Relaxed structures: CoPtSi4

Hydrostatic pressure was applied to CoPtSi4. The atoms and the lattice relaxed at each pressure.

CoPtSi4 (P4/mmm), relaxed in BEEF-vdW (VASP):
{"group": "P4/mmm", "cell": {"a": 3.833, "c": 5.91}, "sites": [["Co", "1a", 0, 0, 0], ["Pt", "1d", 0.5, 0.5, 0.5], ["Si", "4i", 0, 0.5, 0.225]]}

CoPtSi4 (P4/mmm), relaxed in BLYP (SIESTA):
{"group": "P4/mmm", "cell": {"a": 3.966, "c": 5.928}, "sites": [["Co", "1a", 0, 0, 0], ["Pt", "1d", 0.5, 0.5, 0.5], ["Si", "4i", 0, 0.5, 0.2259]]}

CoPtSi4 (P4/mmm), at 3 GPa, relaxed in r2SCAN (our DFT code):
{"group": "P4/mmm", "cell": {"a": 3.791, "c": 5.785}, "sites": [["Co", "1a", 0, 0, 0], ["Pt", "1d", 0.5, 0.5, 0.5], ["Si", "4i", 0, 0.5, 0.2256]]}

CoPtSi4 (P4/mmm), at 3 GPa, relaxed in PBEsol (our DFT code):
{"group": "P4/mmm", "cell": {"a": 3.792, "c": 5.774}, "sites": [["Co", "1a", 0, 0, 0], ["Pt", "1d", 0.5, 0.5, 0.5], ["Si", "4i", 0, 0.5, 0.226]]}

CoPtSi4 (P4/mmm), at 3 GPa, relaxed in BEEF-vdW (VASP):
{"group": "P4/mmm", "cell": {"a": 3.805, "c": 5.886}, "sites": [["Co", "1a", 0, 0, 0], ["Pt", "1d", 0.5, 0.5, 0.5], ["Si", "4i", 0, 0.5, 0.2249]]}

CoPtSi4 (P4/mmm), at 3 GPa, relaxed in LDA (GPAW):
{"group": "P4/mmm", "cell": {"a": 3.779, "c": 5.741}, "sites": [["Co", "1a", 0, 0, 0], ["Pt", "1d", 0.5, 0.5, 0.5], ["Si", "4i", 0, 0.5, 0.2259]]}

CoPtSi4 (P4/mmm), at 3 GPa, relaxed in LAK (VASP):
{"group": "P4/mmm", "cell": {"a": 3.807, "c": 5.798}, "sites": [["Co", "1a", 0, 0, 0], ["Pt", "1d", 0.5, 0.5, 0.5], ["Si", "4i", 0, 0.5, 0.2262]]}

CoPtSi4 (P4/mmm), at 3 GPa, relaxed in BLYP (SIESTA):
{"group": "P4/mmm", "cell": {"a": 3.929, "c": 5.903}, "sites": [["Co", "1a", 0, 0, 0], ["Pt", "1d", 0.5, 0.5, 0.5], ["Si", "4i", 0, 0.5, 0.2258]]}

CoPtSi4 (P4/mmm), at 6 GPa, relaxed in r2SCAN (our DFT code):
{"group": "P4/mmm", "cell": {"a": 3.769, "c": 5.766}, "sites": [["Co", "1a", 0, 0, 0], ["Pt", "1d", 0.5, 0.5, 0.5], ["Si", "4i", 0, 0.5, 0.2255]]}

CoPtSi4 (P4/mmm), at 6 GPa, relaxed in PBEsol (our DFT code):
{"group": "P4/mmm", "cell": {"a": 3.77, "c": 5.755}, "sites": [["Co", "1a", 0, 0, 0], ["Pt", "1d", 0.5, 0.5, 0.5], ["Si", "4i", 0, 0.5, 0.2258]]}

CoPtSi4 (P4/mmm), at 6 GPa, relaxed in BEEF-vdW (VASP):
{"group": "P4/mmm", "cell": {"a": 3.781, "c": 5.863}, "sites": [["Co", "1a", 0, 0, 0], ["Pt", "1d", 0.5, 0.5, 0.5], ["Si", "4i", 0, 0.5, 0.2248]]}

CoPtSi4 (P4/mmm), at 6 GPa, relaxed in LDA (GPAW):
{"group": "P4/mmm", "cell": {"a": 3.757, "c": 5.724}, "sites": [["Co", "1a", 0, 0, 0], ["Pt", "1d", 0.5, 0.5, 0.5], ["Si", "4i", 0, 0.5, 0.2257]]}

CoPtSi4 (P4/mmm), at 6 GPa, relaxed in LAK (VASP):
{"group": "P4/mmm", "cell": {"a": 3.783, "c": 5.778}, "sites": [["Co", "1a", 0, 0, 0], ["Pt", "1d", 0.5, 0.5, 0.5], ["Si", "4i", 0, 0.5, 0.2261]]}

CoPtSi4 (P4/mmm), at 6 GPa, relaxed in BLYP (SIESTA):
{"group": "P4/mmm", "cell": {"a": 3.893, "c": 5.886}, "sites": [["Co", "1a", 0, 0, 0], ["Pt", "1d", 0.5, 0.5, 0.5], ["Si", "4i", 0, 0.5, 0.2257]]}

CoPtSi4 (P4/mmm), at 9 GPa, relaxed in r2SCAN (our DFT code):
{"group": "P4/mmm", "cell": {"a": 3.748, "c": 5.747}, "sites": [["Co", "1a", 0, 0, 0], ["Pt", "1d", 0.5, 0.5, 0.5], ["Si", "4i", 0, 0.5, 0.2254]]}

CoPtSi4 (P4/mmm), at 9 GPa, relaxed in PBEsol (our DFT code):
{"group": "P4/mmm", "cell": {"a": 3.749, "c": 5.737}, "sites": [["Co", "1a", 0, 0, 0], ["Pt", "1d", 0.5, 0.5, 0.5], ["Si", "4i", 0, 0.5, 0.2257]]}

CoPtSi4 (P4/mmm), at 9 GPa, relaxed in BEEF-vdW (VASP):
{"group": "P4/mmm", "cell": {"a": 3.758, "c": 5.842}, "sites": [["Co", "1a", 0, 0, 0], ["Pt", "1d", 0.5, 0.5, 0.5], ["Si", "4i", 0, 0.5, 0.2247]]}

CoPtSi4 (P4/mmm), at 9 GPa, relaxed in LDA (GPAW):
{"group": "P4/mmm", "cell": {"a": 3.736, "c": 5.708}, "sites": [["Co", "1a", 0, 0, 0], ["Pt", "1d", 0.5, 0.5, 0.5], ["Si", "4i", 0, 0.5, 0.2256]]}

CoPtSi4 (P4/mmm), at 9 GPa, relaxed in LAK (VASP):
{"group": "P4/mmm", "cell": {"a": 3.761, "c": 5.758}, "sites": [["Co", "1a", 0, 0, 0], ["Pt", "1d", 0.5, 0.5, 0.5], ["Si", "4i", 0, 0.5, 0.226]]}

CoPtSi4 (P4/mmm), at 9 GPa, relaxed in BLYP (SIESTA):
{"group": "P4/mmm", "cell": {"a": 3.859, "c": 5.871}, "sites": [["Co", "1a", 0, 0, 0], ["Pt", "1d", 0.5, 0.5, 0.5], ["Si", "4i", 0, 0.5, 0.2254]]}

CoPtSi4 (P4/mmm), at 12 GPa, relaxed in r2SCAN (our DFT code):
{"group": "P4/mmm", "cell": {"a": 3.728, "c": 5.729}, "sites": [["Co", "1a", 0, 0, 0], ["Pt", "1d", 0.5, 0.5, 0.5], ["Si", "4i", 0, 0.5, 0.2253]]}

CoPtSi4 (P4/mmm), at 12 GPa, relaxed in PBEsol (our DFT code):
{"group": "P4/mmm", "cell": {"a": 3.729, "c": 5.721}, "sites": [["Co", "1a", 0, 0, 0], ["Pt", "1d", 0.5, 0.5, 0.5], ["Si", "4i", 0, 0.5, 0.2256]]}

CoPtSi4 (P4/mmm), at 12 GPa, relaxed in BEEF-vdW (VASP):
{"group": "P4/mmm", "cell": {"a": 3.737, "c": 5.821}, "sites": [["Co", "1a", 0, 0, 0], ["Pt", "1d", 0.5, 0.5, 0.5], ["Si", "4i", 0, 0.5, 0.2247]]}

CoPtSi4 (P4/mmm), at 12 GPa, relaxed in LDA (GPAW):
{"group": "P4/mmm", "cell": {"a": 3.717, "c": 5.693}, "sites": [["Co", "1a", 0, 0, 0], ["Pt", "1d", 0.5, 0.5, 0.5], ["Si", "4i", 0, 0.5, 0.2255]]}

CoPtSi4 (P4/mmm), at 12 GPa, relaxed in LAK (VASP):
{"group": "P4/mmm", "cell": {"a": 3.74, "c": 5.74}, "sites": [["Co", "1a", 0, 0, 0], ["Pt", "1d", 0.5, 0.5, 0.5], ["Si", "4i", 0, 0.5, 0.2259]]}

CoPtSi4 (P4/mmm), at 12 GPa, relaxed in BLYP (SIESTA):
{"group": "P4/mmm", "cell": {"a": 3.831, "c": 5.852}, "sites": [["Co", "1a", 0, 0, 0], ["Pt", "1d", 0.5, 0.5, 0.5], ["Si", "4i", 0, 0.5, 0.2253]]}
